Relaxed structures from a DFT study of these cases:
- C on O's site with added F near the interface of amorphous SiO2 on amorphous InGaZnO4 (model 2)
- C on O's site near the interface of amorphous SiO2 on amorphous InGaZnO4 (model 2)

They can include metastable forms and reference structures, such as a clean host or a free molecule. Learned potentials proposed many of the starting structures, and made any amorphous part.

A periodic cell (CGa20In20O149Si35Zn20), relaxed in HSE06:
245
Lattice="11 0 0 0 11 0 0 0 26.7144" pbc="T T T"
In 10.968 9.148 0.012
O 3.557 9.173 0.051
O 6.983 1.456 0.17
Zn 9.033 1.296 0.289
O 7.24 3.941 0.432
Zn 10.625 3.776 0.681
O 6.741 6.894 0.68
O 6.833 9.478 0.844
Zn 5.879 0.115 0.882
O 9.737 10.657 0.998
Zn 2.689 7.678 1.093
Ga 2.552 10.589 1.052
O 9.751 7.985 1.236
O 4.212 0.186 1.722
Zn 2.357 2.572 1.693
O 9.279 5.188 1.731
O 3.921 6.393 1.663
O 1.553 9.185 1.789
O 9.558 2.492 1.963
O 1.046 4.082 2.037
O 1.601 0.877 2.131
Zn 10.532 6.625 2.277
In 8.524 9.327 2.255
Zn 10.529 0.757 2.498
In 7.898 3.672 2.534
In 5.714 6.815 2.526
O 3.686 3.429 2.699
In 2.822 5.244 3.018
O 1.373 6.863 3.106
O 6.638 2.285 3.447
O 7.353 7.883 3.385
Ga 4.56 10.505 3.427
O 6.797 5.217 3.51
Ga 1.833 8.691 3.614
O 3.723 8.897 3.627
O 8.95 10.894 3.594
In 10.911 3.557 3.713
O 6.347 10.495 3.697
Zn 4.773 2.56 3.989
Zn 1.855 0.747 4.141
O 9.89 7.03 4.147
O 0.198 1.662 4.32
Ga 8.263 6.258 4.296
O 4.529 6.375 4.335
Ga 7.39 0.899 4.409
O 3.76 0.792 4.511
O 9.215 4.368 4.583
O 0.976 9.998 4.625
O 1.586 4.6 4.831
Zn 6.914 8.987 4.993
Ga 5.738 5.205 5.231
In 0.608 6.455 5.16
Zn 10.031 0.198 5.263
Ga 3.972 7.811 5.423
O 4.419 3.873 5.471
O 2.128 7.874 5.479
O 8.598 1.522 5.687
O 7.093 6.654 5.742
O 5.161 9.163 5.995
O 6.093 1.097 6.24
Ga 2.73 3.942 6.231
O 8.191 9.82 6.171
O 6.905 4.275 6.414
In 4.257 0.243 6.533
Ga 1.054 9.501 6.534
In 8.937 3.37 6.564
O 2.585 2.167 6.771
O 0.077 0.146 6.922
O 4.437 6.777 7.022
O 10.895 6.833 6.996
O 2.708 10.058 7.245
Zn 7.756 0.438 7.335
Zn 6.055 2.756 7.292
O 10.913 3.242 7.266
Ga 0.867 1.692 7.443
C 10.816 8.217 7.441
Ga 7.441 5.838 7.452
Ga 8.938 8.837 7.547
O 2.17 5.042 7.632
Zn 5.8 8.138 7.565
O 9.079 5.083 7.885
Zn 0.142 5.084 8.101
O 7.88 2.246 8.25
O 7.614 7.63 8.164
Ga 3.224 6.377 8.333
O 4.852 3.505 8.529
O 4.493 0.598 8.702
Zn 3.326 2.345 8.804
O 8.264 10.067 8.89
O 1.574 1.522 9.17
O 6.926 5.333 9.2
O 2.339 7.791 9.212
In 3.459 9.692 9.152
Ga 0.433 7.849 9.272
O 5.222 8.655 9.306
O 10.666 6.198 9.728
Ga 8.782 5.637 9.78
Ga 5.435 4.55 9.925
O 4.066 5.838 9.9
Ga 8.455 2.471 9.965
O 9.894 1.352 10.233
Zn 9.618 10.458 10.212
In 7.022 8.728 10.316
In 5.091 1.062 10.648
Ga 0.582 1.923 10.634
O 9.052 4.05 10.726
O 0.063 9.119 10.651
O 3.94 2.773 10.812
O 7.119 1.856 11.139
O 8.191 6.965 11.071
O 3.365 10.554 11.063
O 1.051 3.618 11.156
Ga 3.95 6.883 11.394
O 5.946 10.385 11.49
O 8.527 9.615 11.689
Ga 2.777 3.769 11.77
O 5.888 4.666 11.75
Zn 10.527 4.593 11.945
In 1.546 9.988 11.868
O 5.506 7.699 12.035
O 0.89 0.96 12.182
O 2.844 8.151 12.206
In 9.723 7.973 12.295
O 3.052 5.543 12.379
Zn 6.886 3.258 12.614
O 10.865 6.318 12.64
In 7.447 0.187 12.665
In 6.924 6.224 12.729
In 4.439 9.518 12.812
Zn 1.538 6.94 13.197
O 2.768 3.232 13.528
O 0.446 8.876 13.471
O 6.174 1.786 13.629
O 8.059 4.549 13.61
O 10.379 3.381 13.7
O 2.538 10.333 13.847
O 8.99 0.575 13.886
In 0.994 2.07 13.914
O 8.305 7.406 13.862
O 5.687 10.401 14.234
In 3.58 4.951 14.342
O 5.398 6.06 14.408
Si 9.179 3.952 14.641
Si 1.242 9.752 14.605
Si 5.636 0.896 14.874
O 0.227 10.958 15.034
O 2.254 6.423 15.093
Si 9.581 10.86 15.171
O 4.164 1.358 15.346
O 9.06 9.355 15.332
Si 8.262 7.97 15.376
O 8.357 2.87 15.513
O 4.145 8.091 15.597
Si 5.413 7.079 15.687
O 1.669 2.372 15.774
O 9.851 4.917 15.779
O 6.693 8.021 15.779
O 1.596 8.863 15.893
Si 2.647 7.66 16.086
O 6.627 1.024 16.157
Si 3.189 2.31 16.186
O 3.944 3.86 16.193
O 9.222 0.621 16.543
Si 8.034 1.708 16.57
O 8.93 7.141 16.568
O 5.212 6.078 16.947
Si 9.419 5.718 17.117
Si 4.72 4.632 17.458
O 3.2 1.888 17.726
O 2.715 7.378 17.655
O 5.947 3.74 17.923
O 8.241 4.949 17.908
O 8.034 2.294 18.069
O 10.576 6.02 18.198
O 0.769 0.723 18.385
Si 7.443 3.708 18.549
O 3.669 4.794 18.641
Si 2.021 1.711 18.802
O 1.41 3.136 19.25
Si 2.628 7.843 19.2
O 9.856 9.722 19.216
O 3.047 9.382 19.435
Si 10.867 10.975 19.519
Si 10.898 6.491 19.719
O 1.14 7.509 19.689
O 2.868 1.009 19.991
Si 3.839 5.379 20.149
O 3.623 6.965 20.098
O 7.439 3.774 20.151
O 9.971 1.083 20.306
O 9.731 7.382 20.424
O 0.233 5.13 20.546
Si 2.557 10.513 20.497
O 5.334 5.204 20.631
Si 9.305 8.941 20.572
O 0.964 10.376 20.559
Si 1.317 3.926 20.659
O 7.712 9.001 20.913
O 2.746 4.602 21.035
Si 6.558 4.449 21.33
Si 9.403 0.561 21.736
O 7.784 0.511 21.799
O 1.013 2.784 21.755
O 9.821 9.949 21.795
O 3.163 10.384 21.958
O 7.415 5.545 22.105
Si 7.246 9.995 22.139
O 5.653 9.894 22.195
O 5.917 3.315 22.264
O 10.015 1.508 22.885
Si 4.416 10.62 22.921
O 4.84 1.142 23.204
Si 0.436 2.248 23.152
O 9.682 5.049 23.257
O 8.873 7.445 23.298
Si 8.315 5.919 23.388
Si 5.296 2.635 23.564
O 7.807 9.725 23.644
O 1.301 1.218 24.062
O 3.947 3.366 24.137
O 0.468 3.504 24.141
O 1.016 6.03 24.169
Si 8.871 8.698 24.32
O 3.988 9.974 24.322
Si 10.822 4.946 24.373
O 6.434 2.724 24.72
O 7.551 5.618 24.745
O 3.244 7.415 24.746
O 10.274 9.265 24.799
Si 2.084 6.425 25.315
Si 4.046 8.712 25.305
O 5.606 8.32 25.426
Si 1.137 1.369 25.682
Si 3.462 3.557 25.665
O 8.174 8.147 25.707
O 2.793 5.016 25.848
O 10.252 5.004 25.888
O 2.364 2.422 26.216
O 10.758 1.991 26.252
Si 6.348 2.879 26.333
O 1.453 10.895 26.284
O 1.321 7.21 26.504
Si 6.779 8.243 26.501
O 4.756 3.196 26.605
In 8.356 5.725 26.617

A periodic cell (CGa20In20O149Si35Zn20, charge -1, net moment 1 μB), relaxed in HSE06:
245
Lattice="11 0 0 0 11 0 0 0 26.7144" pbc="T T T"
In 0.034 9.029 0.026
O 7.005 1.457 0.086
In 8.454 5.822 0.129
O 3.552 9.062 0.096
Zn 9.048 1.164 0.212
O 7.297 3.956 0.476
Zn 10.725 3.535 0.622
O 6.71 6.927 0.648
O 6.82 9.507 0.843
Zn 5.915 0.189 0.936
O 9.781 10.539 0.942
Ga 2.567 10.525 1.093
Zn 2.679 7.567 1.207
O 9.765 7.794 1.204
O 3.969 6.251 1.661
O 4.251 0.066 1.758
O 9.533 2.399 1.761
Zn 2.336 2.542 1.753
O 1.497 9.167 1.797
O 1.003 4.04 2.037
O 9.075 5.344 2.112
O 1.639 0.831 2.155
In 8.531 9.228 2.173
Zn 10.583 0.73 2.437
Zn 10.662 6.582 2.407
In 5.752 6.651 2.504
In 7.927 3.486 2.552
O 3.582 3.353 2.883
O 1.505 6.831 2.905
In 2.862 5.249 3.156
O 6.652 2.001 3.3
O 7.473 7.702 3.277
Ga 4.596 10.302 3.433
O 6.711 5 3.477
O 8.993 10.789 3.497
Ga 1.75 8.571 3.639
O 3.654 8.753 3.655
O 6.386 10.242 3.736
In 0.032 3.62 3.814
Zn 4.848 2.381 3.936
Ga 8.383 6.053 4.019
O 0.153 1.642 4.229
Ga 7.44 0.674 4.336
Zn 1.897 0.789 4.297
O 9.127 4.092 4.43
O 4.516 6.239 4.363
O 10.079 6.763 4.364
O 3.866 0.626 4.488
O 0.985 9.969 4.623
O 1.579 4.615 5.013
Zn 6.963 8.686 5.018
Zn 10.06 0.103 5.175
Ga 5.805 5.08 5.202
Ga 3.877 7.68 5.427
O 4.585 3.63 5.484
O 7.172 6.555 5.545
O 1.99 7.732 5.46
O 8.592 1.399 5.615
Ga 2.808 3.582 6.045
In 0.329 6.445 5.986
O 5.148 8.98 5.97
O 8.232 9.729 6.08
O 6.112 1.018 6.315
O 2.318 1.808 6.266
In 8.991 3.271 6.439
In 4.309 0.074 6.514
O 6.986 4.248 6.47
Ga 1.079 9.455 6.476
O 0.001 0.031 6.896
O 9.57 5.366 7.028
O 4.325 6.624 6.994
Ga 7.778 5.879 7.225
O 2.724 9.894 7.226
Zn 7.788 0.39 7.271
Zn 6.127 2.709 7.315
Ga 0.849 1.544 7.415
O 10.84 3.077 7.476
Ga 8.898 8.835 7.542
Zn 5.699 7.934 7.583
C 10.8 8.39 7.555
O 2.962 4.043 7.815
O 1.341 6.12 7.875
O 7.604 7.578 8.01
O 8.05 2.239 8.174
Ga 3.163 5.865 8.184
Zn 0.016 4.745 8.434
O 4.348 0.666 8.627
Zn 3.279 2.453 8.874
O 8.193 10.063 8.859
O 7.263 5.256 9.006
O 1.589 1.395 9.104
O 5.447 3.104 9.069
Ga 0.556 7.647 9.215
O 5.207 8.786 9.188
In 3.397 9.778 9.189
O 10.435 6.167 9.711
O 2.413 7.84 9.715
O 4.191 5.825 9.756
Ga 8.539 2.484 9.909
Ga 5.689 4.721 9.879
Ga 8.677 5.762 10.067
O 9.934 1.322 10.176
Zn 9.593 10.432 10.158
In 5.27 1.394 10.406
In 6.855 8.932 10.367
Ga 0.63 1.897 10.57
O 10.929 9.019 10.66
O 3.642 2.627 10.844
O 9.043 4.069 10.764
O 0.964 3.678 10.985
Ga 3.634 7.112 11.106
O 8.02 7.106 11.148
O 3.203 10.546 11.082
O 7.256 1.943 11.163
O 5.831 10.629 11.378
Ga 2.683 3.869 11.686
O 6.032 4.782 11.694
O 8.413 9.723 11.679
In 1.409 9.959 11.847
O 5.32 7.856 11.86
Zn 10.52 4.584 12.015
O 0.809 0.995 12.165
O 2.995 5.649 12.201
In 9.631 8.075 12.297
O 2.74 8.233 12.424
In 7.356 0.304 12.638
Zn 7.054 3.391 12.584
O 10.769 6.378 12.619
In 4.309 9.699 12.724
In 6.718 6.433 12.763
Zn 1.405 7.051 13.228
O 2.607 3.419 13.478
O 0.289 8.987 13.514
O 6.171 1.982 13.603
O 10.347 3.423 13.727
O 8.068 4.698 13.669
In 0.975 2.068 13.902
O 8.177 7.551 13.867
O 2.385 10.508 13.883
O 8.844 0.595 13.955
O 5.591 10.583 14.138
In 3.468 5.118 14.233
O 5.275 6.241 14.399
Si 1.121 9.871 14.623
Si 9.171 4.045 14.676
Si 5.58 1.075 14.802
O 0.11 0.069 15.088
O 2.16 6.524 15.099
Si 9.472 10.918 15.234
O 4.109 1.554 15.266
Si 8.156 8.056 15.402
O 9.03 9.391 15.447
O 8.354 2.975 15.575
O 4.027 8.238 15.643
Si 5.301 7.246 15.699
O 1.618 2.491 15.755
O 9.88 4.999 15.807
O 6.581 8.189 15.776
O 1.47 8.957 15.902
O 6.536 1.156 16.119
Si 2.531 7.767 16.092
Si 3.142 2.47 16.151
O 3.876 4.029 16.164
O 9.1 0.677 16.603
Si 7.947 1.797 16.585
O 8.735 7.132 16.57
O 5.14 6.231 16.95
Si 9.402 5.79 17.133
Si 4.679 4.765 17.43
O 3.18 2.023 17.688
O 2.594 7.456 17.66
O 5.949 3.912 17.854
O 8.325 4.965 17.999
O 7.91 2.34 18.104
O 10.572 6.206 18.169
O 0.773 0.82 18.396
Si 7.399 3.786 18.57
O 3.69 4.868 18.675
Si 2.032 1.81 18.79
Si 2.598 7.927 19.205
O 9.896 9.802 19.228
O 1.411 3.217 19.274
O 3.014 9.47 19.418
Si 10.883 0.075 19.542
Si 10.876 6.579 19.721
O 1.144 7.568 19.78
O 2.913 1.1 19.95
O 3.654 7.072 20.055
O 7.343 3.857 20.17
Si 3.827 5.482 20.174
O 9.961 1.164 20.327
O 9.707 7.462 20.426
O 0.158 5.185 20.512
Si 2.587 10.618 20.491
Si 9.312 9.025 20.573
O 0.992 10.52 20.595
Si 1.282 4.021 20.673
O 5.283 5.3 20.766
O 7.722 9.095 20.92
O 2.683 4.755 21.038
Si 6.49 4.462 21.404
O 7.798 0.576 21.842
Si 9.418 0.623 21.763
O 1.006 2.894 21.792
O 9.848 10.015 21.795
O 3.237 10.487 21.928
O 5.827 3.253 22.23
Si 7.276 10.052 22.185
O 7.358 5.453 22.294
O 5.689 9.904 22.29
O 10.058 1.54 22.917
Si 4.427 10.617 22.989
Si 0.476 2.285 23.184
O 8.804 7.442 23.322
O 4.891 1.107 23.374
O 9.663 5.042 23.393
Si 8.294 5.91 23.532
Si 5.305 2.639 23.607
O 7.903 9.788 23.659
O 1.396 1.237 24.02
O 3.954 3.363 24.171
O 0.47 3.495 24.226
O 0.992 6.004 24.245
Si 8.903 8.699 24.343
O 3.887 9.913 24.318
Si 10.808 4.923 24.5
O 6.479 2.85 24.707
O 3.269 7.35 24.75
O 10.353 9.162 24.794
O 7.633 5.684 24.948
Si 4.024 8.671 25.331
Si 2.105 6.391 25.352
O 5.612 8.37 25.382
Si 1.236 1.293 25.652
Si 3.492 3.539 25.71
O 8.18 8.255 25.74
O 2.797 4.982 25.889
O 10.277 4.943 26.042
O 10.819 1.852 26.185
O 2.408 2.386 26.238
O 1.57 10.835 26.247
Si 6.411 2.928 26.333
O 1.352 7.189 26.527
Si 6.757 8.283 26.485
O 4.805 3.198 26.63

A periodic cell (CGa20In20O149Si35Zn20, charge -2), relaxed in HSE06:
245
Lattice="11 0 0 0 11 0 0 0 26.7144" pbc="T T T"
O 7.039 1.455 0.039
In 0.078 9.008 0.03
In 8.466 5.868 0.135
O 3.53 9.051 0.103
Zn 9.055 1.114 0.167
O 7.3 3.973 0.442
Zn 10.699 3.516 0.614
O 6.73 7 0.655
O 6.855 9.591 0.888
O 9.811 10.503 0.927
Ga 2.594 10.507 1.109
Zn 2.685 7.557 1.245
O 9.782 7.732 1.162
Zn 6.059 0.361 1.254
O 3.998 6.24 1.65
O 9.509 2.346 1.715
Zn 2.319 2.542 1.739
O 4.276 0.03 1.791
O 1.495 9.167 1.83
O 0.968 4.001 2.026
O 1.644 0.823 2.141
O 9.077 5.311 2.088
In 8.57 9.169 2.155
Zn 10.593 0.722 2.401
Zn 10.693 6.511 2.377
In 7.936 3.458 2.502
In 5.77 6.637 2.502
O 3.686 3.359 2.694
O 1.528 6.792 2.845
O 6.631 1.842 3.066
In 2.9 5.213 3.152
O 7.496 7.676 3.275
O 6.731 4.95 3.454
Ga 4.568 10.238 3.462
O 9.005 10.748 3.47
O 3.644 8.691 3.644
Ga 1.738 8.498 3.703
Zn 4.833 2.318 3.8
O 6.367 10.197 3.754
In 0.066 3.627 3.861
Ga 8.397 6.014 4.005
Ga 7.456 0.619 4.242
O 0.146 1.618 4.202
Zn 1.868 0.712 4.258
O 10.103 6.677 4.321
O 9.118 4.043 4.403
O 4.555 6.203 4.355
O 3.842 0.607 4.462
O 0.985 9.925 4.691
O 1.743 4.437 4.878
Zn 6.954 8.648 5.045
Zn 10.026 0.159 5.16
Ga 5.819 5.034 5.175
O 4.644 3.539 5.359
O 2.006 7.582 5.413
Ga 3.864 7.618 5.436
O 8.491 1.419 5.545
O 7.192 6.531 5.521
Ga 2.897 3.489 5.977
O 5.104 8.959 5.963
In 0.116 6.736 6.141
O 8.209 9.738 6.088
O 2.376 1.733 6.302
O 6.029 1.019 6.396
In 8.955 3.273 6.428
In 4.206 0.128 6.527
O 6.939 4.247 6.496
Ga 0.952 9.596 6.613
O 10.924 0.175 6.884
O 4.372 6.574 6.997
O 9.485 5.322 7.063
Zn 7.716 0.375 7.243
Ga 7.722 5.893 7.239
O 2.667 9.915 7.264
Ga 0.859 1.613 7.411
Zn 6.107 2.705 7.355
O 10.862 3.132 7.389
C 10.77 8.356 7.527
Zn 5.669 7.965 7.588
Ga 8.911 8.867 7.568
O 3.091 3.971 7.736
O 1.408 6.069 8.002
O 7.577 7.608 7.998
O 8.061 2.232 8.158
Ga 3.207 5.775 8.152
Zn 10.997 4.765 8.393
O 4.311 0.672 8.68
Zn 3.269 2.44 8.892
O 8.144 10.084 8.878
O 7.213 5.29 9.028
O 1.553 1.439 9.114
O 5.486 3.094 9.131
Ga 0.575 7.589 9.137
O 5.169 8.774 9.214
In 3.373 9.792 9.217
O 10.416 6.144 9.728
O 4.157 5.811 9.775
O 2.371 7.928 9.802
Ga 8.509 2.481 9.905
Ga 5.667 4.727 9.918
Ga 8.657 5.764 10.056
Zn 9.576 10.433 10.15
O 9.908 1.33 10.192
In 5.242 1.395 10.447
In 6.839 8.947 10.358
Ga 0.6 1.898 10.594
O 10.888 9.035 10.683
O 8.986 4.069 10.784
O 3.622 2.654 10.853
O 0.935 3.672 11.028
Ga 3.605 7.137 11.104
O 8.005 7.111 11.148
O 3.19 10.572 11.119
O 7.247 1.936 11.179
O 5.813 10.63 11.405
Ga 2.657 3.89 11.694
O 6.002 4.787 11.737
O 8.386 9.726 11.689
In 1.394 9.934 11.838
O 5.298 7.86 11.87
Zn 10.486 4.602 12.005
O 0.791 0.983 12.177
O 2.961 5.67 12.208
In 9.627 8.083 12.272
O 2.737 8.243 12.477
In 7.355 0.305 12.643
Zn 7.074 3.402 12.579
O 10.744 6.381 12.65
In 4.294 9.713 12.746
In 6.706 6.455 12.757
Zn 1.385 7.056 13.236
O 2.62 3.429 13.489
O 0.283 8.995 13.533
O 6.183 1.992 13.616
O 10.35 3.417 13.734
O 8.074 4.7 13.687
In 0.987 2.068 13.898
O 8.166 7.566 13.867
O 2.379 10.537 13.909
O 8.829 0.596 13.981
In 3.474 5.139 14.221
O 5.586 10.592 14.16
O 5.277 6.255 14.413
Si 1.117 9.882 14.631
Si 9.181 4.043 14.682
Si 5.585 1.088 14.809
O 0.103 0.074 15.111
O 2.161 6.528 15.111
O 4.115 1.574 15.269
Si 9.469 10.919 15.251
Si 8.154 8.06 15.401
O 9.033 9.39 15.472
O 8.367 2.98 15.596
Si 5.302 7.26 15.71
O 4.027 8.25 15.657
O 1.619 2.501 15.758
O 9.899 4.997 15.814
O 6.582 8.202 15.791
O 1.47 8.964 15.912
O 6.532 1.171 16.136
Si 3.144 2.49 16.145
Si 2.53 7.775 16.094
O 3.88 4.048 16.167
O 9.094 0.674 16.625
Si 7.948 1.801 16.597
O 8.728 7.123 16.565
O 5.146 6.248 16.965
Si 9.412 5.793 17.13
Si 4.686 4.778 17.432
O 3.188 2.042 17.684
O 2.593 7.455 17.664
O 5.958 3.927 17.855
O 8.343 4.966 18.006
O 7.91 2.344 18.119
O 10.579 6.223 18.166
O 0.784 0.829 18.39
Si 7.407 3.796 18.573
O 3.702 4.874 18.683
Si 2.041 1.822 18.783
Si 2.602 7.934 19.203
O 9.906 9.809 19.221
O 1.418 3.227 19.273
O 3.023 9.477 19.407
Si 10.894 0.083 19.534
Si 10.883 6.59 19.718
O 1.149 7.581 19.784
O 2.924 1.109 19.941
O 3.656 7.082 20.058
O 7.351 3.879 20.173
Si 3.835 5.493 20.179
O 9.973 1.175 20.313
O 9.712 7.471 20.424
O 0.167 5.194 20.506
Si 2.601 10.627 20.481
Si 9.32 9.037 20.569
O 1.005 10.529 20.586
Si 1.289 4.029 20.673
O 5.292 5.323 20.775
O 7.731 9.106 20.919
O 2.689 4.764 21.041
Si 6.496 4.475 21.41
Si 9.421 0.637 21.748
O 7.8 0.589 21.811
O 1.01 2.9 21.786
O 9.861 10.032 21.78
O 3.262 10.49 21.91
O 5.822 3.253 22.205
Si 7.289 10.067 22.186
O 7.365 5.455 22.31
O 5.705 9.896 22.307
O 10.056 1.553 22.903
Si 4.435 10.613 22.994
Si 0.478 2.289 23.181
O 8.779 7.482 23.321
O 4.904 1.104 23.364
O 9.687 5.098 23.39
Si 8.304 5.941 23.539
Si 5.314 2.639 23.592
O 7.944 9.841 23.65
O 1.397 1.235 24.005
O 3.961 3.361 24.15
O 0.46 3.502 24.213
O 1.031 5.998 24.246
O 3.862 9.906 24.305
Si 8.914 8.732 24.352
Si 10.826 4.941 24.503
O 6.506 2.864 24.668
O 3.317 7.341 24.761
O 10.38 9.149 24.792
O 7.649 5.719 24.955
Si 4.031 8.686 25.346
Si 2.145 6.385 25.357
O 5.627 8.453 25.408
Si 1.25 1.279 25.644
Si 3.511 3.524 25.698
O 8.177 8.332 25.748
O 2.828 4.972 25.884
O 10.284 4.949 26.037
O 10.826 1.832 26.159
O 2.416 2.381 26.21
O 1.596 10.828 26.247
Si 6.441 2.922 26.299
O 1.382 7.184 26.522
Si 6.767 8.379 26.522
O 4.833 3.169 26.589

A periodic cell (Ga20In20O150Si35Zn20), relaxed in r2SCAN:
245
Lattice="11 0 0 0 11 0 0 0 26.7144" pbc="T T T"
O 3.656 8.937 0.088
Zn 10.503 3.324 0.341
O 6.736 1.262 0.4
Zn 8.604 0.719 0.528
O 7.243 3.802 0.502
O 6.718 6.881 0.627
O 7.045 9.47 0.884
Ga 2.874 10.44 1.036
O 9.931 10.443 0.992
O 10.048 7.67 1.138
Zn 2.735 7.534 1.219
Zn 2.417 2.972 1.372
O 9.391 2.207 1.532
Zn 0.091 6.048 1.511
Zn 0.113 0.898 1.633
O 0.83 4.11 1.576
O 3.892 6.151 1.726
O 2.149 1.043 1.754
O 1.622 9.203 1.757
Zn 6.245 0.037 1.892
O 9.136 5.252 1.913
O 4.429 10.399 2.144
In 8.801 8.98 2.195
In 7.854 3.208 2.527
In 5.762 6.568 2.455
O 1.343 6.763 2.95
O 3.224 3.36 3.115
O 8.063 10.749 3.2
O 6.413 1.81 3.345
O 7.563 7.54 3.322
O 6.776 4.945 3.454
In 2.951 5.475 3.519
Ga 1.186 8.533 3.476
O 0.268 1.41 3.624
Ga 8.552 5.791 3.607
Zn 2.181 1.449 3.726
In 0.167 3.644 3.683
O 10.456 9.303 3.812
Ga 4.178 10.097 3.925
Zn 4.776 2.588 3.96
Zn 9.862 0.235 4.192
O 9.064 3.846 4.173
O 4.709 6.39 4.323
O 3.796 0.836 4.513
O 2.732 9.054 4.456
Ga 7.064 0.541 4.649
O 5.827 9.964 4.751
O 9.537 6.595 4.959
Zn 6.836 8.327 5
Ga 5.871 5.231 5.213
O 2.109 5.07 5.424
Ga 9.94 8.373 5.356
O 8.743 1.097 5.54
O 4.743 3.728 5.661
O 0.735 7.892 5.686
O 8.412 9.145 6.014
In 0.282 5.811 6.085
In 9.15 3.141 6.227
O 7.23 4.35 6.224
O 6.301 1.201 6.331
O 6.533 6.82 6.288
Ga 2.409 8.546 6.317
Ga 3.033 3.856 6.391
In 4.331 0.645 6.584
O 2.632 2.04 6.612
O 0.569 10.832 6.596
O 3.393 7.134 7.045
O 3.481 9.84 7.097
O 9.642 4.994 7.157
Ga 7.964 5.861 7.169
Zn 6.277 3.028 7.316
Zn 7.996 0.642 7.378
Ga 1.047 1.478 7.424
O 10.955 2.884 7.44
O 0.023 9.966 7.587
Zn 5.162 7.471 7.698
Ga 8.014 8.835 7.821
O 8.113 2.458 8.086
O 8.931 7.296 8.137
O 1.131 9.13 8.098
O 2.872 4.314 8.166
O 0.887 6.163 8.2
Ga 2.792 6.161 8.521
O 6.304 8.704 8.552
O 4.423 0.861 8.699
Zn 10.953 4.446 8.741
O 8.415 10.376 8.703
O 7.251 5.471 8.887
Zn 3.382 2.632 8.967
O 5.455 3.298 9.034
O 1.672 1.129 9.148
In 2.988 10.293 9.093
O 4.504 6.282 9.521
Ga 0.563 7.737 9.454
Ga 8.663 2.677 9.827
Ga 5.747 4.937 9.829
Ga 8.744 6.177 9.782
O 2.406 7.6 9.813
O 10.007 1.453 10.096
O 9.441 4.34 10.18
Zn 9.653 10.556 10.178
In 5.441 1.558 10.439
O 10.413 6.704 10.418
Ga 0.71 1.9 10.573
In 6.733 8.969 10.587
O 0.031 9.231 10.645
O 1.043 3.744 10.777
O 3.653 2.551 10.904
O 7.432 2.137 11.131
O 7.892 7.168 11.118
O 3.28 10.395 11.089
Ga 3.654 7.194 11.21
O 5.885 10.75 11.42
O 6.035 4.836 11.64
O 8.486 9.777 11.62
Ga 2.725 3.875 11.668
Zn 10.636 4.83 11.839
O 5.303 7.98 11.883
In 1.457 10.02 11.961
O 3.218 5.605 12.091
O 0.888 1.068 12.181
In 9.683 8.008 12.187
In 7.493 0.39 12.632
Zn 7.009 3.471 12.605
O 2.732 8.204 12.558
In 6.744 6.455 12.785
In 4.324 9.76 12.874
O 10.743 6.354 12.984
O 6.199 2.005 13.538
O 2.501 3.521 13.453
O 10.332 3.536 13.548
Zn 1.332 7.183 13.455
O 8.078 4.824 13.553
O 0.326 9.053 13.606
O 9.06 0.769 13.846
O 8.181 7.672 13.805
In 0.891 2.176 13.923
O 2.463 10.545 13.949
In 3.459 5.184 14.212
O 5.696 10.623 14.212
O 5.296 6.293 14.402
Si 9.206 4.17 14.547
Si 1.189 9.925 14.712
Si 5.621 1.146 14.796
O 0.191 0.139 15.145
Si 9.542 0.049 15.179
O 4.128 1.617 15.201
O 2.201 6.568 15.194
Si 8.218 8.16 15.344
O 8.349 3.084 15.4
O 8.938 9.584 15.357
O 9.916 5.047 15.734
Si 5.349 7.263 15.733
O 4.094 8.292 15.697
O 1.613 2.546 15.763
O 6.67 8.143 15.845
O 1.549 9.016 15.994
O 6.573 1.319 16.107
Si 3.147 2.49 16.13
O 3.876 4.044 16.157
Si 2.606 7.811 16.175
O 9.013 7.313 16.448
O 9.16 0.84 16.524
Si 8.011 1.96 16.498
Si 9.469 5.895 17.038
O 5.13 6.241 16.97
Si 4.67 4.768 17.43
O 3.194 1.962 17.647
O 2.67 7.445 17.729
O 5.957 3.929 17.847
O 8.241 5.202 17.839
O 8.072 2.55 17.994
O 10.634 6.169 18.13
O 0.787 0.732 18.37
Si 7.452 3.947 18.472
O 3.678 4.813 18.683
Si 2.048 1.732 18.753
O 1.402 3.128 19.245
O 9.911 9.722 19.214
Si 2.663 7.841 19.293
Si 10.891 0.005 19.524
O 3.067 9.383 19.52
Si 10.903 6.499 19.7
O 1.203 7.444 19.841
O 2.929 1.034 19.925
O 7.458 3.98 20.075
O 3.727 6.964 20.127
Si 3.81 5.359 20.21
O 9.951 1.083 20.313
O 9.73 7.377 20.403
O 0.098 5.077 20.469
Si 2.594 10.573 20.519
Si 1.232 3.929 20.639
Si 9.327 8.935 20.555
O 0.996 10.468 20.597
O 5.206 5.009 20.867
O 7.734 8.973 20.912
O 2.611 4.681 21.039
Si 6.611 4.437 21.369
Si 9.4 0.529 21.744
O 7.779 0.461 21.828
O 0.947 2.818 21.776
O 9.848 9.924 21.789
O 3.218 10.479 21.976
O 7.401 5.597 22.133
Si 7.272 9.931 22.169
O 6.306 3.17 22.322
O 5.68 9.78 22.257
O 10.012 1.444 22.92
Si 4.469 10.571 22.963
Si 0.436 2.182 23.159
O 4.985 1.068 23.252
O 9.671 4.955 23.286
O 8.952 7.376 23.338
Si 8.327 5.878 23.421
Si 5.556 2.53 23.577
O 7.884 9.667 23.659
O 1.397 1.118 23.929
O 4.239 3.395 24.042
O 0.41 3.374 24.245
O 1.014 5.923 24.215
Si 8.956 8.646 24.34
O 3.974 9.904 24.338
Si 10.803 4.851 24.411
O 3.292 7.336 24.724
O 6.578 2.521 24.844
O 7.553 5.562 24.776
O 10.388 9.199 24.764
Si 2.165 6.31 25.291
Si 4.124 8.625 25.297
O 5.713 8.345 25.379
Si 3.618 3.495 25.52
Si 1.421 1.142 25.562
O 8.267 8.124 25.742
O 2.898 4.913 25.753
O 10.207 4.915 25.94
O 2.561 2.317 25.964
O 1.795 10.676 26.152
O 0.082 1.611 26.323
Si 6.347 2.702 26.441
Si 6.851 8.284 26.509
O 4.783 3.183 26.632
O 1.415 7.011 26.556
In 8.3 5.631 26.681
In 0.175 9.004 26.651
